Relaxed structures from a DFT study of interstitial O at the coincidence interface of tetragonal WSi2(110) with Ti-terminated TiN(111)

They can include metastable forms and reference structures, such as a clean host or a free molecule. Learned potentials proposed many of the starting structures, and made any amorphous part.

A slab (N27OSi48Ti36W24, net moment 3.7 μB), relaxed in r2SCAN with the first 30 atoms held:
136
Lattice="9.0291 0 0 4.4596 7.8509 0 0 0 33.88" pbc="T T F"
N 1.391 0.818 12.52
N 4.408 0.818 12.522
N 7.414 0.821 12.527
N 2.881 3.44 12.522
N 5.901 3.442 12.517
N 8.901 3.417 12.461
N 4.369 6.053 12.527
N 7.361 6.063 12.461
N 10.404 6.063 12.454
Ti 8.886 5.18 13.422
Ti 10.402 2.576 13.632
Ti 7.371 7.783 13.632
Ti 4.413 2.576 13.725
Ti 7.414 2.59 13.675
Ti 5.907 5.179 13.675
Ti 11.871 5.183 13.668
Ti 10.363 7.774 13.668
Ti 13.374 7.792 13.751
Si 8.937 2.497 15.885
Si 11.16 3.834 15.91
Si 6.61 3.855 15.916
Si 6.579 6.549 15.885
Si 11.193 6.523 15.89
Si 8.839 7.822 15.91
W 6.65 1.259 16.034
W 4.373 5.172 16.034
W 8.887 5.18 15.976
W 2.151 1.26 16.056
Si 4.372 2.553 16.194
Si 13.402 7.808 16.215
O 10.402 6.062 5.375
Ti 8.959 5.222 6.428
Ti 11.84 5.22 6.424
Ti 10.381 7.728 6.424
Ti 10.423 2.548 6.527
Ti 4.396 2.566 6.515
Ti 7.407 2.563 6.514
Ti 5.881 5.186 6.514
Ti 7.357 7.816 6.526
Ti 13.408 7.812 6.524
N 2.905 1.699 7.627
N 5.909 1.703 7.598
N 8.912 1.696 7.623
N 4.392 4.309 7.599
N 7.387 4.307 7.591
N 10.406 4.311 7.605
N 5.87 6.923 7.623
N 8.882 6.931 7.605
N 11.895 6.931 7.61
Ti 1.398 0.822 8.835
Ti 4.422 0.831 8.817
Ti 7.405 0.831 8.822
Ti 2.9 3.447 8.817
Ti 5.895 3.439 8.822
Ti 8.891 3.444 8.798
Ti 4.374 6.04 8.823
Ti 7.38 6.041 8.798
Ti 10.393 6.057 8.803
N 8.892 5.183 10.044
N 4.399 2.568 10.084
N 7.403 2.556 10.063
N 10.417 2.561 10.065
N 5.872 5.187 10.063
N 11.913 5.187 10.065
N 7.365 7.804 10.065
N 10.387 7.808 10.065
N 13.382 7.797 10.072
Ti 2.906 1.699 11.333
Ti 5.899 1.694 11.345
Ti 8.918 1.697 11.312
Ti 4.38 4.304 11.346
Ti 7.374 4.3 11.266
Ti 10.421 4.302 11.266
Ti 5.874 6.928 11.312
Ti 8.881 6.948 11.266
Ti 11.882 6.923 11.312
Si 5.532 0.598 18.247
Si 7.779 1.914 18.245
Si 3.245 4.528 18.246
Si 7.77 4.531 18.206
Si 5.499 5.832 18.246
Si 10.004 5.832 18.203
Si 1.034 0.611 18.313
Si 3.251 1.901 18.304
W 5.528 3.227 18.28
W 10.026 3.22 18.25
W 7.745 7.141 18.25
W 12.243 7.135 18.283
W 2.14 1.256 20.544
W 6.654 1.257 20.531
Si 4.399 2.571 20.545
Si 8.908 2.575 20.526
Si 6.638 3.874 20.54
Si 11.14 3.874 20.524
W 4.37 5.182 20.531
W 8.885 5.182 20.524
Si 6.629 6.489 20.527
Si 11.131 6.489 20.542
Si 8.861 7.789 20.524
Si 13.37 7.793 20.544
Si 1.018 0.604 22.812
Si 5.534 0.605 22.806
Si 3.262 1.91 22.813
Si 7.774 1.909 22.806
W 5.513 3.221 22.795
W 10.027 3.219 22.793
Si 3.249 4.531 22.806
Si 7.766 4.532 22.804
Si 5.49 5.834 22.806
Si 10.001 5.833 22.805
W 7.741 7.146 22.793
W 12.254 7.144 22.795
W 2.139 1.258 25.047
W 6.654 1.257 25.044
W 4.369 5.183 25.044
W 8.883 5.183 25.045
Si 4.395 2.571 25.097
Si 8.909 2.57 25.093
Si 6.629 3.871 25.095
Si 11.143 3.87 25.094
Si 6.624 6.495 25.094
Si 11.138 6.495 25.095
Si 8.858 7.796 25.094
Si 13.372 7.795 25.097
W 5.512 3.22 27.224
W 10.026 3.22 27.222
W 7.741 7.145 27.222
W 12.255 7.145 27.224
Si 1.052 0.625 27.383
Si 5.567 0.625 27.381
Si 3.226 1.89 27.383
Si 7.74 1.89 27.381
Si 3.282 4.55 27.382
Si 7.796 4.55 27.382
Si 5.456 5.816 27.381
Si 9.971 5.816 27.382

A slab (N27OSi48Ti36W24, net moment 4.6 μB), relaxed in r2SCAN with the first 30 atoms held:
136
Lattice="9.0291 0 0 4.4596 7.8509 0 0 0 33.88" pbc="T T F"
N 1.391 0.818 12.52
N 4.408 0.818 12.522
N 7.414 0.821 12.527
N 2.881 3.44 12.522
N 5.901 3.442 12.517
N 8.901 3.417 12.461
N 4.369 6.053 12.527
N 7.361 6.063 12.461
N 10.404 6.063 12.454
Ti 8.886 5.18 13.422
Ti 10.402 2.576 13.632
Ti 7.371 7.783 13.632
Ti 4.413 2.576 13.725
Ti 7.414 2.59 13.675
Ti 5.907 5.179 13.675
Ti 11.871 5.183 13.668
Ti 10.363 7.774 13.668
Ti 13.374 7.792 13.751
Si 8.937 2.497 15.885
Si 11.16 3.834 15.91
Si 6.61 3.855 15.916
Si 6.579 6.549 15.885
Si 11.193 6.523 15.89
Si 8.839 7.822 15.91
W 6.65 1.259 16.034
W 4.373 5.172 16.034
W 8.887 5.18 15.976
W 2.151 1.26 16.056
Si 4.372 2.553 16.194
Si 13.402 7.808 16.215
O 4.385 4.308 5.316
Ti 4.396 2.672 6.428
Ti 2.967 5.129 6.428
Ti 5.796 5.132 6.431
Ti 7.405 2.563 6.52
Ti 10.421 2.564 6.521
Ti 8.895 5.181 6.503
Ti 7.369 7.807 6.503
Ti 10.385 7.808 6.503
Ti 13.389 7.801 6.517
N 2.906 1.696 7.601
N 5.901 1.696 7.602
N 8.917 1.691 7.603
N 7.388 4.315 7.594
N 10.411 4.316 7.593
N 5.871 6.923 7.597
N 8.881 6.93 7.595
N 11.892 6.923 7.599
N 4.386 4.311 7.756
Ti 1.39 0.825 8.819
Ti 4.408 0.83 8.801
Ti 7.426 0.827 8.826
Ti 2.866 3.427 8.829
Ti 5.913 3.426 8.829
Ti 8.904 3.426 8.8
Ti 4.372 6.076 8.834
Ti 7.37 6.051 8.782
Ti 10.401 6.051 8.784
N 8.892 5.185 10.037
N 4.398 2.563 10.086
N 7.402 2.555 10.069
N 10.417 2.554 10.069
N 5.876 5.189 10.066
N 11.909 5.19 10.067
N 7.362 7.805 10.058
N 10.386 7.806 10.059
N 13.387 7.799 10.077
Ti 2.908 1.696 11.336
Ti 5.897 1.692 11.349
Ti 8.918 1.697 11.309
Ti 4.381 4.304 11.346
Ti 7.375 4.303 11.269
Ti 10.418 4.307 11.27
Ti 5.878 6.928 11.312
Ti 8.883 6.946 11.266
Ti 11.876 6.923 11.316
Si 5.531 0.599 18.247
Si 7.779 1.915 18.245
Si 3.244 4.529 18.246
Si 7.769 4.532 18.207
Si 5.498 5.833 18.246
Si 10.004 5.832 18.203
Si 1.034 0.612 18.313
Si 3.25 1.902 18.305
W 5.528 3.228 18.28
W 10.025 3.221 18.25
W 7.744 7.141 18.25
W 12.242 7.136 18.283
W 2.139 1.258 20.544
W 6.653 1.258 20.531
Si 4.397 2.573 20.545
Si 8.906 2.576 20.526
Si 6.636 3.876 20.54
Si 11.139 3.875 20.524
W 4.369 5.183 20.531
W 8.884 5.183 20.524
Si 6.628 6.491 20.527
Si 11.129 6.491 20.543
Si 8.86 7.79 20.524
Si 13.369 7.794 20.544
Si 1.016 0.606 22.812
Si 5.532 0.607 22.806
Si 3.26 1.912 22.813
Si 7.772 1.911 22.806
W 5.511 3.223 22.795
W 10.024 3.221 22.793
Si 3.247 4.533 22.806
Si 7.764 4.534 22.804
Si 5.488 5.836 22.806
Si 9.999 5.835 22.805
W 7.739 7.148 22.793
W 12.252 7.146 22.795
W 2.137 1.26 25.047
W 6.651 1.26 25.044
W 4.366 5.185 25.044
W 8.881 5.185 25.045
Si 4.393 2.573 25.097
Si 8.906 2.573 25.094
Si 6.626 3.873 25.096
Si 11.14 3.873 25.094
Si 6.622 6.498 25.094
Si 11.135 6.497 25.096
Si 8.856 7.798 25.094
Si 13.369 7.798 25.097
W 5.509 3.223 27.224
W 10.023 3.223 27.222
W 7.739 7.148 27.223
W 12.252 7.148 27.224
Si 1.049 0.627 27.383
Si 5.564 0.627 27.382
Si 3.223 1.893 27.383
Si 7.738 1.893 27.381
Si 3.279 4.553 27.382
Si 7.793 4.553 27.382
Si 5.453 5.818 27.381
Si 9.968 5.818 27.383

A slab (N27OSi48Ti36W24, net moment 5.3 μB), relaxed in r2SCAN with the first 30 atoms held:
136
Lattice="9.0291 0 0 4.4596 7.8509 0 0 0 33.88" pbc="T T F"
N 1.391 0.818 12.52
N 4.408 0.818 12.522
N 7.414 0.821 12.527
N 2.881 3.44 12.522
N 5.901 3.442 12.517
N 8.901 3.417 12.461
N 4.369 6.053 12.527
N 7.361 6.063 12.461
N 10.404 6.063 12.454
Ti 8.886 5.18 13.422
Ti 10.402 2.576 13.632
Ti 7.371 7.783 13.632
Ti 4.413 2.576 13.725
Ti 7.414 2.59 13.675
Ti 5.907 5.179 13.675
Ti 11.871 5.183 13.668
Ti 10.363 7.774 13.668
Ti 13.374 7.792 13.751
Si 8.937 2.497 15.885
Si 11.16 3.834 15.91
Si 6.61 3.855 15.916
Si 6.579 6.549 15.885
Si 11.193 6.523 15.89
Si 8.839 7.822 15.91
W 6.65 1.259 16.034
W 4.373 5.172 16.034
W 8.887 5.18 15.976
W 2.151 1.26 16.056
Si 4.372 2.553 16.194
Si 13.402 7.808 16.215
Ti 4.402 2.57 6.504
Ti 7.403 2.568 6.503
Ti 10.422 2.564 6.503
Ti 5.883 5.18 6.503
Ti 8.898 5.187 6.504
Ti 11.906 5.185 6.503
Ti 7.37 7.808 6.503
Ti 10.382 7.803 6.503
Ti 13.393 7.803 6.501
N 2.9 1.696 7.611
N 5.909 1.694 7.612
N 8.917 1.693 7.608
N 4.384 4.313 7.612
N 7.394 4.311 7.606
N 10.406 4.31 7.605
N 5.869 6.929 7.608
N 8.881 6.931 7.605
N 11.895 6.931 7.609
Ti 1.398 0.821 8.82
Ti 4.408 0.823 8.82
Ti 7.418 0.823 8.826
Ti 2.886 3.438 8.82
Ti 5.894 3.438 8.82
Ti 8.904 3.436 8.802
Ti 4.372 6.055 8.826
Ti 7.379 6.057 8.802
Ti 10.393 6.057 8.802
N 8.891 5.183 10.043
N 4.398 2.567 10.084
N 7.403 2.555 10.064
N 10.416 2.555 10.064
N 5.871 5.187 10.064
N 11.913 5.187 10.065
N 7.36 7.807 10.064
N 10.388 7.808 10.065
N 13.386 7.799 10.071
Ti 2.906 1.699 11.334
Ti 5.899 1.695 11.348
Ti 8.918 1.697 11.312
Ti 4.381 4.303 11.348
Ti 7.373 4.299 11.268
Ti 10.421 4.304 11.27
Ti 5.874 6.928 11.312
Ti 8.883 6.947 11.27
Ti 11.88 6.923 11.316
Si 5.532 0.598 18.246
Si 7.78 1.913 18.245
Si 3.245 4.527 18.246
Si 7.77 4.53 18.206
Si 5.499 5.831 18.245
Si 10.005 5.831 18.203
W 7.745 7.139 18.249
Si 1.035 0.61 18.313
Si 3.251 1.9 18.305
W 5.528 3.225 18.281
W 10.026 3.22 18.25
W 12.245 7.134 18.284
W 2.141 1.255 20.543
W 6.657 1.255 20.531
Si 4.399 2.568 20.546
Si 8.91 2.573 20.528
Si 6.638 3.871 20.538
Si 11.141 3.871 20.525
W 4.371 5.179 20.531
W 8.886 5.18 20.526
Si 6.63 6.488 20.524
Si 11.134 6.488 20.54
Si 8.862 7.787 20.522
Si 13.373 7.792 20.546
Si 1.025 0.604 22.82
Si 5.537 0.602 22.801
Si 3.259 1.904 22.821
Si 7.777 1.907 22.809
W 5.512 3.214 22.796
W 10.032 3.211 22.798
Si 3.25 4.527 22.808
Si 7.764 4.528 22.798
Si 5.492 5.831 22.801
Si 10.007 5.833 22.798
W 7.74 7.149 22.789
W 12.261 7.142 22.796
W 6.66 1.253 25.043
W 4.371 5.176 25.043
W 8.88 5.191 25.013
W 2.134 1.268 25.098
Si 4.388 2.567 25.094
Si 8.901 2.579 25.098
Si 6.626 3.864 25.095
Si 11.14 3.882 25.098
Si 6.618 6.489 25.079
Si 11.146 6.495 25.095
Si 8.868 7.799 25.079
Si 13.38 7.801 25.094
W 5.48 3.179 27.231
W 10.004 3.26 27.242
W 7.798 7.049 27.191
W 12.308 7.154 27.231
Si 7.797 4.5 27.329
Si 10.014 5.791 27.329
Si 5.608 0.574 27.389
Si 7.732 1.91 27.371
Si 3.27 4.568 27.372
Si 5.48 5.755 27.388
Si 1.129 0.452 27.493
Si 3.34 1.739 27.494
O 1.806 1.831 28.509

A slab (N27OSi48Ti36W24, net moment 5.3 μB), relaxed in r2SCAN with the first 30 atoms held:
136
Lattice="9.0291 0 0 4.4596 7.8509 0 0 0 33.88" pbc="T T F"
N 1.391 0.818 12.52
N 4.408 0.818 12.522
N 7.414 0.821 12.527
N 2.881 3.44 12.522
N 5.901 3.442 12.517
N 8.901 3.417 12.461
N 4.369 6.053 12.527
N 7.361 6.063 12.461
N 10.404 6.063 12.454
Ti 8.886 5.18 13.422
Ti 10.402 2.576 13.632
Ti 7.371 7.783 13.632
Ti 4.413 2.576 13.725
Ti 7.414 2.59 13.675
Ti 5.907 5.179 13.675
Ti 11.871 5.183 13.668
Ti 10.363 7.774 13.668
Ti 13.374 7.792 13.751
Si 8.937 2.497 15.885
Si 11.16 3.834 15.91
Si 6.61 3.855 15.916
Si 6.579 6.549 15.885
Si 11.193 6.523 15.89
Si 8.839 7.822 15.91
W 6.65 1.259 16.034
W 4.373 5.172 16.034
W 8.887 5.18 15.976
W 2.151 1.26 16.056
Si 4.372 2.553 16.194
Si 13.402 7.808 16.215
Ti 4.402 2.57 6.504
Ti 7.403 2.568 6.503
Ti 10.422 2.564 6.504
Ti 5.883 5.18 6.503
Ti 8.898 5.187 6.504
Ti 11.906 5.185 6.503
Ti 7.37 7.808 6.504
Ti 10.382 7.803 6.503
Ti 13.393 7.803 6.501
N 2.9 1.696 7.611
N 5.909 1.694 7.612
N 8.917 1.692 7.608
N 4.385 4.313 7.612
N 7.394 4.311 7.606
N 10.406 4.31 7.605
N 5.869 6.929 7.608
N 8.881 6.931 7.605
N 11.895 6.931 7.609
Ti 1.398 0.821 8.82
Ti 4.408 0.822 8.82
Ti 7.418 0.823 8.826
Ti 2.886 3.438 8.82
Ti 5.894 3.438 8.82
Ti 8.904 3.436 8.802
Ti 4.372 6.055 8.826
Ti 7.379 6.057 8.802
Ti 10.393 6.057 8.802
N 8.891 5.183 10.043
N 4.398 2.567 10.084
N 7.403 2.555 10.064
N 10.416 2.555 10.064
N 5.871 5.187 10.064
N 11.913 5.187 10.065
N 7.36 7.807 10.064
N 10.388 7.808 10.065
N 13.386 7.799 10.071
Ti 2.906 1.699 11.334
Ti 5.899 1.695 11.348
Ti 8.918 1.697 11.312
Ti 4.381 4.303 11.348
Ti 7.373 4.299 11.268
Ti 10.421 4.304 11.269
Ti 5.874 6.928 11.312
Ti 8.883 6.947 11.269
Ti 11.88 6.922 11.316
Si 5.533 0.598 18.247
Si 7.779 1.913 18.246
Si 3.246 4.527 18.247
Si 7.771 4.531 18.206
Si 5.499 5.831 18.246
Si 10.005 5.831 18.201
Si 1.036 0.61 18.312
Si 3.251 1.9 18.304
W 5.529 3.226 18.278
W 10.027 3.22 18.252
W 7.745 7.139 18.252
W 12.244 7.134 18.284
W 2.141 1.254 20.546
W 6.654 1.258 20.53
Si 4.402 2.57 20.544
Si 8.91 2.573 20.524
Si 6.639 3.872 20.538
Si 11.141 3.871 20.522
W 4.374 5.176 20.53
W 8.888 5.181 20.527
Si 6.632 6.488 20.524
Si 11.134 6.488 20.542
Si 8.862 7.787 20.522
Si 13.37 7.79 20.544
Si 1.018 0.6 22.816
Si 5.54 0.602 22.803
Si 3.262 1.906 22.806
Si 7.775 1.903 22.803
W 5.516 3.218 22.809
W 10.029 3.216 22.796
Si 3.253 4.531 22.803
Si 7.772 4.531 22.797
Si 5.488 5.832 22.803
Si 10.006 5.831 22.808
W 7.744 7.143 22.796
W 12.257 7.141 22.788
W 2.131 1.248 25.057
W 6.67 1.231 25.062
Si 4.397 2.567 25.088
Si 8.91 2.569 25.083
Si 6.633 3.868 25.087
Si 11.148 3.865 25.083
W 4.358 5.203 25.062
W 8.897 5.186 25.056
Si 6.628 6.489 25.083
Si 11.154 6.5 25.096
Si 8.861 7.795 25.083
Si 13.361 7.784 25.098
W 5.514 3.217 27.208
W 10.029 3.217 27.209
W 7.744 7.142 27.209
Si 1.075 0.633 27.353
Si 5.506 0.669 27.362
Si 3.236 1.891 27.398
Si 7.734 1.966 27.362
Si 3.294 4.468 27.362
Si 7.792 4.543 27.398
Si 5.523 5.765 27.362
Si 9.953 5.801 27.352
W 12.258 7.142 27.661
O 12.258 7.142 29.382

A slab (N27OSi48Ti36W24, net moment 5.3 μB), relaxed in r2SCAN with the first 30 atoms held:
136
Lattice="9.0291 0 0 4.4596 7.8509 0 0 0 33.88" pbc="T T F"
N 1.391 0.818 12.52
N 4.408 0.818 12.522
N 7.414 0.821 12.527
N 2.881 3.44 12.522
N 5.901 3.442 12.517
N 8.901 3.417 12.461
N 4.369 6.053 12.527
N 7.361 6.063 12.461
N 10.404 6.063 12.454
Ti 8.886 5.18 13.422
Ti 10.402 2.576 13.632
Ti 7.371 7.783 13.632
Ti 4.413 2.576 13.725
Ti 7.414 2.59 13.675
Ti 5.907 5.179 13.675
Ti 11.871 5.183 13.668
Ti 10.363 7.774 13.668
Ti 13.374 7.792 13.751
Si 8.937 2.497 15.885
Si 11.16 3.834 15.91
Si 6.61 3.855 15.916
Si 6.579 6.549 15.885
Si 11.193 6.523 15.89
Si 8.839 7.822 15.91
W 6.65 1.259 16.034
W 4.373 5.172 16.034
W 8.887 5.18 15.976
W 2.151 1.26 16.056
Si 4.372 2.553 16.194
Si 13.402 7.808 16.215
Ti 4.402 2.57 6.504
Ti 7.403 2.568 6.503
Ti 10.422 2.564 6.503
Ti 5.883 5.179 6.503
Ti 8.898 5.187 6.504
Ti 11.905 5.185 6.503
Ti 7.37 7.808 6.503
Ti 10.382 7.803 6.503
Ti 13.394 7.803 6.501
N 2.9 1.696 7.611
N 5.909 1.694 7.612
N 8.916 1.693 7.608
N 4.384 4.313 7.612
N 7.394 4.311 7.606
N 10.406 4.31 7.605
N 5.869 6.928 7.608
N 8.88 6.931 7.605
N 11.895 6.931 7.609
Ti 1.398 0.821 8.82
Ti 4.408 0.823 8.82
Ti 7.418 0.823 8.826
Ti 2.886 3.438 8.82
Ti 5.894 3.438 8.82
Ti 8.904 3.436 8.802
Ti 4.372 6.055 8.826
Ti 7.379 6.057 8.802
Ti 10.393 6.057 8.802
N 8.891 5.183 10.043
N 4.398 2.567 10.084
N 7.403 2.555 10.064
N 10.416 2.555 10.064
N 5.871 5.187 10.064
N 11.913 5.187 10.065
N 7.36 7.807 10.064
N 10.388 7.808 10.065
N 13.386 7.799 10.071
Ti 2.906 1.699 11.334
Ti 5.899 1.695 11.348
Ti 8.918 1.697 11.312
Ti 4.381 4.303 11.348
Ti 7.373 4.299 11.268
Ti 10.421 4.304 11.27
Ti 5.874 6.928 11.312
Ti 8.883 6.947 11.27
Ti 11.88 6.923 11.316
Si 5.532 0.597 18.246
Si 7.78 1.913 18.245
Si 3.245 4.527 18.245
Si 7.771 4.53 18.206
Si 5.5 5.831 18.245
Si 10.005 5.83 18.203
Si 1.036 0.61 18.312
Si 3.252 1.9 18.305
W 5.529 3.226 18.281
W 10.027 3.22 18.252
W 7.746 7.139 18.251
W 12.245 7.134 18.284
W 2.142 1.254 20.545
W 6.657 1.255 20.53
Si 4.399 2.568 20.545
Si 8.912 2.573 20.529
Si 6.639 3.871 20.539
Si 11.14 3.87 20.525
W 4.371 5.179 20.53
W 8.887 5.18 20.528
Si 6.633 6.488 20.524
Si 11.132 6.487 20.539
Si 8.862 7.787 20.523
Si 13.374 7.792 20.543
Si 1.029 0.604 22.82
Si 5.534 0.602 22.799
Si 3.26 1.904 22.817
Si 7.776 1.908 22.801
W 5.513 3.213 22.796
W 10.031 3.213 22.803
Si 3.247 4.526 22.805
Si 7.771 4.529 22.804
Si 5.494 5.831 22.793
Si 10.003 5.828 22.805
W 7.745 7.144 22.798
W 12.256 7.145 22.791
W 6.652 1.255 25.039
W 4.371 5.186 25.015
W 2.131 1.268 25.086
Si 4.384 2.568 25.103
Si 8.906 2.57 25.097
Si 6.622 3.868 25.081
Si 11.144 3.858 25.122
W 8.895 5.17 25.057
Si 6.633 6.489 25.082
Si 11.138 6.501 25.081
Si 8.858 7.803 25.098
Si 13.37 7.794 25.06
W 5.481 3.221 27.213
W 7.769 7.113 27.225
W 12.289 7.16 27.202
Si 1.075 0.397 27.29
Si 7.713 1.949 27.316
W 10.026 3.218 27.331
Si 3.349 4.633 27.325
Si 5.606 0.595 27.411
Si 7.806 4.522 27.389
Si 5.502 5.785 27.368
Si 9.989 5.815 27.376
Si 3.398 1.76 27.642
O 2.222 2.478 28.657

A slab (N27OSi48Ti36W24, net moment 5.3 μB), relaxed in r2SCAN with the first 30 atoms held:
136
Lattice="9.0291 0 0 4.4596 7.8509 0 0 0 33.88" pbc="T T F"
N 1.391 0.818 12.52
N 4.408 0.818 12.522
N 7.414 0.821 12.527
N 2.881 3.44 12.522
N 5.901 3.442 12.517
N 8.901 3.417 12.461
N 4.369 6.053 12.527
N 7.361 6.063 12.461
N 10.404 6.063 12.454
Ti 8.886 5.18 13.422
Ti 10.402 2.576 13.632
Ti 7.371 7.783 13.632
Ti 4.413 2.576 13.725
Ti 7.414 2.59 13.675
Ti 5.907 5.179 13.675
Ti 11.871 5.183 13.668
Ti 10.363 7.774 13.668
Ti 13.374 7.792 13.751
Si 8.937 2.497 15.885
Si 11.16 3.834 15.91
Si 6.61 3.855 15.916
Si 6.579 6.549 15.885
Si 11.193 6.523 15.89
Si 8.839 7.822 15.91
W 6.65 1.259 16.034
W 4.373 5.172 16.034
W 8.887 5.18 15.976
W 2.151 1.26 16.056
Si 4.372 2.553 16.194
Si 13.402 7.808 16.215
Ti 4.402 2.57 6.504
Ti 7.403 2.568 6.503
Ti 10.422 2.564 6.503
Ti 5.883 5.18 6.503
Ti 8.898 5.187 6.504
Ti 11.906 5.184 6.503
Ti 7.371 7.807 6.504
Ti 10.382 7.803 6.503
Ti 13.393 7.803 6.501
N 2.9 1.696 7.611
N 5.909 1.694 7.612
N 8.917 1.692 7.608
N 4.385 4.313 7.612
N 7.394 4.311 7.606
N 10.406 4.31 7.605
N 5.869 6.929 7.608
N 8.881 6.931 7.605
N 11.895 6.931 7.609
Ti 1.398 0.821 8.82
Ti 4.408 0.822 8.82
Ti 7.418 0.823 8.826
Ti 2.886 3.438 8.82
Ti 5.894 3.438 8.82
Ti 8.904 3.436 8.802
Ti 4.372 6.055 8.826
Ti 7.379 6.057 8.802
Ti 10.393 6.057 8.802
N 8.891 5.183 10.043
N 4.398 2.567 10.084
N 7.403 2.555 10.064
N 10.416 2.555 10.064
N 5.871 5.187 10.064
N 11.913 5.187 10.065
N 7.36 7.807 10.064
N 10.388 7.808 10.065
N 13.386 7.799 10.071
Ti 2.906 1.699 11.334
Ti 5.899 1.695 11.348
Ti 8.918 1.697 11.312
Ti 4.381 4.303 11.348
Ti 7.373 4.299 11.268
Ti 10.421 4.304 11.27
Ti 5.874 6.928 11.312
Ti 8.883 6.947 11.27
Ti 11.88 6.923 11.316
Si 5.532 0.598 18.247
Si 7.779 1.913 18.246
W 10.026 3.219 18.25
Si 3.244 4.526 18.246
Si 7.77 4.53 18.208
Si 5.5 5.832 18.245
Si 10.004 5.83 18.203
Si 1.034 0.61 18.313
Si 3.252 1.901 18.304
W 5.529 3.226 18.28
W 7.745 7.139 18.25
W 12.243 7.134 18.283
W 2.141 1.255 20.543
W 6.655 1.254 20.533
Si 4.4 2.569 20.544
Si 8.907 2.572 20.527
Si 6.641 3.872 20.541
Si 11.139 3.871 20.523
W 4.371 5.179 20.529
W 8.886 5.178 20.526
Si 6.633 6.488 20.527
Si 11.128 6.486 20.541
Si 8.863 7.787 20.524
Si 13.37 7.79 20.542
Si 1.02 0.601 22.799
Si 5.534 0.602 22.813
Si 3.265 1.909 22.813
Si 7.773 1.904 22.819
W 5.519 3.214 22.796
W 10.026 3.22 22.795
Si 3.247 4.527 22.796
Si 7.772 4.532 22.812
Si 5.492 5.829 22.794
Si 9.998 5.833 22.815
W 7.744 7.143 22.793
W 12.252 7.14 22.79
W 2.137 1.257 25.034
W 4.373 5.166 25.02
W 6.656 1.246 25.061
Si 4.397 2.561 25.099
Si 8.918 2.578 25.091
Si 6.637 3.864 25.101
Si 11.152 3.882 25.089
W 8.883 5.196 25.079
Si 6.607 6.484 25.059
Si 11.134 6.497 25.11
Si 8.853 7.801 25.119
Si 13.382 7.795 25.057
W 5.544 3.162 27.232
W 10.039 3.266 27.227
W 12.339 7.134 27.188
W 7.66 7.193 27.231
Si 5.505 5.812 27.318
Si 1.05 0.64 27.355
Si 3.216 1.921 27.37
Si 7.841 1.933 27.362
Si 3.353 4.514 27.392
Si 7.793 4.534 27.391
Si 10.185 5.763 27.498
Si 5.819 0.652 27.658
O 9.334 7.095 28.392
